Relaxed structures: Cu(001) on Cu2O(111) (cuprite structure)

The metal film is strained to fit the substrate, and the learned potential PET-MAD placed it. DFT then relaxed the substrate's upper half and the film's two nearest planes, with the rest of the film rigid.

The interface (108 Cu and 24 O atoms), relaxed in r2SCAN+rVV10:
132
Lattice="8.9708 5.1793 0 -8.9708 5.1793 0 0 0 26.488" pbc="T T F"
O -8.527 5.028 5.5
O -2.547 5.028 5.5
O 3.434 5.028 5.5
Cu -2.562 3.344 6.139
Cu 3.418 3.344 6.139
Cu 0.428 8.524 6.139
Cu -4.051 5.77 6.181
Cu 1.93 5.77 6.181
Cu 7.91 5.77 6.181
Cu -7.151 5.974 6.198
Cu -1.171 5.974 6.198
Cu 4.81 5.974 6.198
Cu -4.913 3.242 6.388
Cu 1.068 3.242 6.388
Cu -1.922 8.421 6.388
O -2.555 1.579 6.677
O -5.546 6.758 6.677
O 0.435 6.758 6.677
O -0.022 3.451 7.92
O 5.958 3.451 7.92
O 2.968 8.63 7.92
Cu -2.826 1.663 8.526
Cu -5.816 6.842 8.526
Cu 0.164 6.842 8.526
Cu 0.027 1.746 8.591
Cu -7.46 4.321 8.583
Cu -1.48 4.321 8.583
Cu 4.501 4.321 8.583
Cu -2.964 6.925 8.591
Cu 3.017 6.925 8.591
Cu -4.535 4.311 8.654
Cu 1.445 4.311 8.654
Cu 7.426 4.311 8.654
O 0 0 9.155
O -2.99 5.179 9.155
O 2.99 5.179 9.155
O 5.887 6.891 10.319
O 2.972 1.875 10.362
O 0.089 6.854 10.379
Cu 3.263 5.35 10.941
Cu -1.565 2.579 10.999
Cu -4.528 2.716 10.953
Cu 1.408 2.663 11.028
Cu 4.54 2.685 11.008
Cu 0.004 5.1 11.04
Cu 6.045 5.133 10.96
Cu -3.023 5.218 10.978
Cu -5.989 5.305 11.002
Cu -1.422 7.739 11.004
Cu 1.578 7.807 11.014
Cu 0.022 10.32 10.978
O -5.969 3.602 11.734
O -2.88 8.614 11.735
O -0.091 3.418 11.811
O 3.607 5.568 12.706
O -3.069 5.294 12.787
O 0.069 10.254 12.788
O -2.382 2.076 12.896
Cu 3.279 3.825 13.189
Cu -1.385 5.895 13.25
Cu 1.93 6.143 13.186
Cu 1.425 1.06 13.254
Cu -4.53 6.316 13.322
Cu 0.203 8.474 13.325
O 2.891 2.108 13.697
Cu -0.776 3.002 13.745
Cu -5.907 4.049 13.667
O 0.249 6.646 13.711
Cu -2.447 8.402 13.663
Cu -3.39 3.594 13.767
Cu 7.402 5.622 13.768
Cu 5.013 6.341 13.781
Cu -0.056 1.351 15.529
Cu -2.478 2.019 15.542
Cu 2.844 2.987 15.543
Cu -1.846 4.449 15.527
Cu 5.805 4.736 15.504
Cu -4.319 5.035 15.527
Cu 3.393 5.407 15.481
Cu -6.678 5.683 15.526
Cu 1.024 6.139 15.546
Cu -1.401 6.91 15.523
Cu -3.733 7.491 15.541
Cu 4.018 7.833 15.503
Cu 1.635 8.55 15.541
Cu -0.786 9.278 15.53
Cu 0.508 3.741 15.586
Cu 1.389 2.143 17.348
Cu -1.012 2.863 17.343
Cu -3.412 3.529 17.326
Cu 4.328 3.879 17.323
Cu -5.821 4.206 17.349
Cu 1.962 4.579 17.328
Cu -8.226 4.929 17.322
Cu -0.435 5.302 17.348
Cu 7.335 5.631 17.327
Cu -2.828 5.942 17.32
Cu 4.931 6.295 17.3
Cu -5.208 6.623 17.33
Cu 2.539 6.979 17.323
Cu 0.147 7.707 17.329
Cu -2.253 8.385 17.349
Cu -0.138 1.295 19.149
Cu -2.53 1.985 19.149
Cu 2.852 3.021 19.149
Cu 0.46 3.712 19.149
Cu -1.932 4.402 19.149
Cu 5.843 4.748 19.149
Cu -4.324 5.093 19.149
Cu 3.451 5.438 19.149
Cu -6.716 5.783 19.149
Cu 1.058 6.129 19.149
Cu -1.334 6.819 19.149
Cu -3.726 7.51 19.149
Cu 4.049 7.855 19.149
Cu 1.656 8.546 19.149
Cu -0.736 9.236 19.149
Cu 1.357 2.158 20.93
Cu -1.035 2.848 20.93
Cu -3.427 3.539 20.93
Cu 4.348 3.884 20.93
Cu -5.819 4.23 20.93
Cu 1.955 4.575 20.93
Cu -8.211 4.92 20.93
Cu -0.437 5.265 20.93
Cu 7.338 5.611 20.93
Cu -2.829 5.956 20.93
Cu 4.946 6.301 20.93
Cu -5.221 6.647 20.93
Cu 2.554 6.992 20.93
Cu 0.161 7.682 20.93
Cu -2.231 8.373 20.93

The substrate's slab alone (48 Cu and 24 O atoms), relaxed in r2SCAN+rVV10:
72
Lattice="8.9708 5.1793 0 -8.9708 5.1793 0 0 0 26.488" pbc="T T F"
O -8.527 5.028 5.5
O -2.547 5.028 5.5
O 3.434 5.028 5.5
Cu -2.562 3.344 6.139
Cu 3.418 3.344 6.139
Cu 0.428 8.524 6.139
Cu -4.051 5.77 6.181
Cu 1.93 5.77 6.181
Cu 7.91 5.77 6.181
Cu -7.151 5.974 6.198
Cu -1.171 5.974 6.198
Cu 4.81 5.974 6.198
Cu -4.913 3.242 6.388
Cu 1.068 3.242 6.388
Cu -1.922 8.421 6.388
O -2.555 1.579 6.677
O -5.546 6.758 6.677
O 0.435 6.758 6.677
O -0.022 3.451 7.92
O 5.958 3.451 7.92
O 2.968 8.63 7.92
Cu -2.826 1.663 8.526
Cu -5.816 6.842 8.526
Cu 0.164 6.842 8.526
Cu 0.027 1.746 8.591
Cu -7.46 4.321 8.583
Cu -1.48 4.321 8.583
Cu 4.501 4.321 8.583
Cu -2.964 6.925 8.591
Cu 3.017 6.925 8.591
Cu -4.535 4.311 8.654
Cu 1.445 4.311 8.654
Cu 7.426 4.311 8.654
O 0 0 9.155
O -2.99 5.179 9.155
O 2.99 5.179 9.155
O 2.849 1.711 10.329
O -2.852 1.865 10.342
O -0.136 6.878 10.33
Cu -1.271 2.761 10.772
Cu -6.082 5.105 10.806
Cu -1.662 7.797 10.806
Cu -4.422 2.649 10.907
Cu 4.324 2.653 10.912
Cu 6.022 5.289 10.915
Cu 1.422 7.678 10.911
Cu -3.076 5.306 10.998
Cu 3.108 5.28 11.001
Cu 0.035 10.264 11.001
Cu 1.442 2.633 11.074
Cu -0.036 5.2 11.087
O 2.946 8.541 11.449
O 5.832 3.542 11.452
O 0.07 3.548 11.885
O 3.281 5.405 12.846
O -3.183 5.455 12.849
O 0.088 10.14 12.855
Cu -1.072 2.875 13.186
Cu 3.088 3.594 13.212
Cu -5.839 4.128 13.175
Cu 1.617 6.142 13.211
Cu 4.858 6.306 13.242
Cu -2.388 8.493 13.178
Cu -3.329 3.639 13.297
Cu 7.415 5.725 13.315
Cu -7.454 6.033 13.34
Cu -1.54 6.156 13.338
Cu -4.732 6.284 13.381
Cu 0.04 8.385 13.388
O -2.622 1.987 13.935
O 2.782 1.975 13.97
O 0.064 6.687 13.974

The substrate's slab alone (48 Cu and 24 O atoms), relaxed in r2SCAN+rVV10:
72
Lattice="8.9708 5.1793 0 -8.9708 5.1793 0 0 0 26.488" pbc="T T F"
O -8.527 5.028 5.5
O -2.547 5.028 5.5
O 3.434 5.028 5.5
Cu -2.562 3.344 6.139
Cu 3.418 3.344 6.139
Cu 0.428 8.524 6.139
Cu -4.051 5.77 6.181
Cu 1.93 5.77 6.181
Cu 7.91 5.77 6.181
Cu -7.151 5.974 6.198
Cu -1.171 5.974 6.198
Cu 4.81 5.974 6.198
Cu -4.913 3.242 6.388
Cu 1.068 3.242 6.388
Cu -1.922 8.421 6.388
O -2.555 1.579 6.677
O -5.546 6.758 6.677
O 0.435 6.758 6.677
O -0.022 3.451 7.92
O 5.958 3.451 7.92
O 2.968 8.63 7.92
Cu -2.826 1.663 8.526
Cu -5.816 6.842 8.526
Cu 0.164 6.842 8.526
Cu 0.027 1.746 8.591
Cu -7.46 4.321 8.583
Cu -1.48 4.321 8.583
Cu 4.501 4.321 8.583
Cu -2.964 6.925 8.591
Cu 3.017 6.925 8.591
Cu -4.535 4.311 8.654
Cu 1.445 4.311 8.654
Cu 7.426 4.311 8.654
O 0 0 9.155
O -2.99 5.179 9.155
O 2.99 5.179 9.155
O -3.019 1.743 10.332
O 2.962 1.743 10.332
O -0.029 6.922 10.332
Cu -1.464 2.598 10.844
Cu -4.454 7.777 10.844
Cu 1.527 7.777 10.844
Cu 1.454 2.595 10.927
Cu -6.028 5.176 10.917
Cu -0.048 5.176 10.917
Cu 5.933 5.176 10.917
Cu -1.536 7.774 10.927
Cu 4.445 7.774 10.927
Cu -3.168 5.231 11.001
Cu 2.813 5.231 11.001
Cu 8.793 5.231 11.001
O -5.983 3.466 11.591
O -0.003 3.466 11.591
O 5.978 3.466 11.591
O -3.442 5.297 12.847
O 2.539 5.297 12.847
O 8.52 5.297 12.847
Cu -1.085 3.625 13.129
Cu 4.895 3.625 13.129
Cu 1.905 8.804 13.129
Cu 1.152 0.904 13.317
Cu -1.838 6.083 13.317
Cu 4.142 6.083 13.317
Cu -4.936 6.286 13.333
Cu 1.045 6.286 13.333
Cu 7.025 6.286 13.333
Cu -3.434 3.526 13.378
Cu 2.547 3.526 13.378
Cu -0.444 8.706 13.378
O 2.531 1.841 14.016
O -0.459 7.02 14.016
O 5.521 7.02 14.016

The strained film alone (60 Cu atoms), relaxed in r2SCAN+rVV10:
60
Lattice="8.9708 5.1793 0 -8.9708 5.1793 0 0 0 26.488" pbc="T T F"
Cu 0.197 1.575 16.202
Cu -2.196 2.266 16.202
Cu -4.588 2.956 16.202
Cu 3.187 3.301 16.202
Cu 0.795 3.992 16.202
Cu -1.598 4.683 16.202
Cu 6.177 5.028 16.202
Cu -3.99 5.373 16.202
Cu 3.785 5.718 16.202
Cu -6.382 6.064 16.202
Cu 1.393 6.409 16.202
Cu -1 7.1 16.202
Cu -3.392 7.79 16.202
Cu 1.991 8.826 16.202
Cu -0.402 9.517 16.202
Cu 1.691 2.44 17.972
Cu -0.701 3.13 17.972
Cu -3.094 3.821 17.972
Cu 4.681 4.166 17.972
Cu -5.486 4.511 17.972
Cu 2.289 4.857 17.972
Cu -7.878 5.202 17.972
Cu -0.104 5.547 17.972
Cu 7.671 5.892 17.972
Cu -2.496 6.238 17.972
Cu 5.279 6.583 17.972
Cu -4.888 6.928 17.972
Cu 2.887 7.274 17.972
Cu 0.495 7.964 17.972
Cu -1.898 8.655 17.972
Cu 0.195 1.578 19.812
Cu -2.197 2.269 19.812
Cu -4.59 2.959 19.812
Cu 3.185 3.304 19.812
Cu 0.793 3.995 19.812
Cu -1.599 4.686 19.812
Cu 6.175 5.031 19.812
Cu -3.992 5.376 19.812
Cu 3.783 5.721 19.812
Cu -6.384 6.067 19.812
Cu 1.391 6.412 19.812
Cu -1.001 7.103 19.812
Cu -3.394 7.793 19.812
Cu 1.989 8.829 19.812
Cu -0.403 9.52 19.812
Cu 1.69 2.441 21.593
Cu -0.702 3.132 21.593
Cu -3.095 3.822 21.593
Cu 4.68 4.168 21.593
Cu -5.487 4.513 21.593
Cu 2.288 4.858 21.593
Cu -7.879 5.203 21.593
Cu -0.104 5.549 21.593
Cu 7.671 5.894 21.593
Cu -2.496 6.239 21.593
Cu 5.278 6.585 21.593
Cu -4.889 6.93 21.593
Cu 2.886 7.275 21.593
Cu 0.494 7.966 21.593
Cu -1.898 8.656 21.593
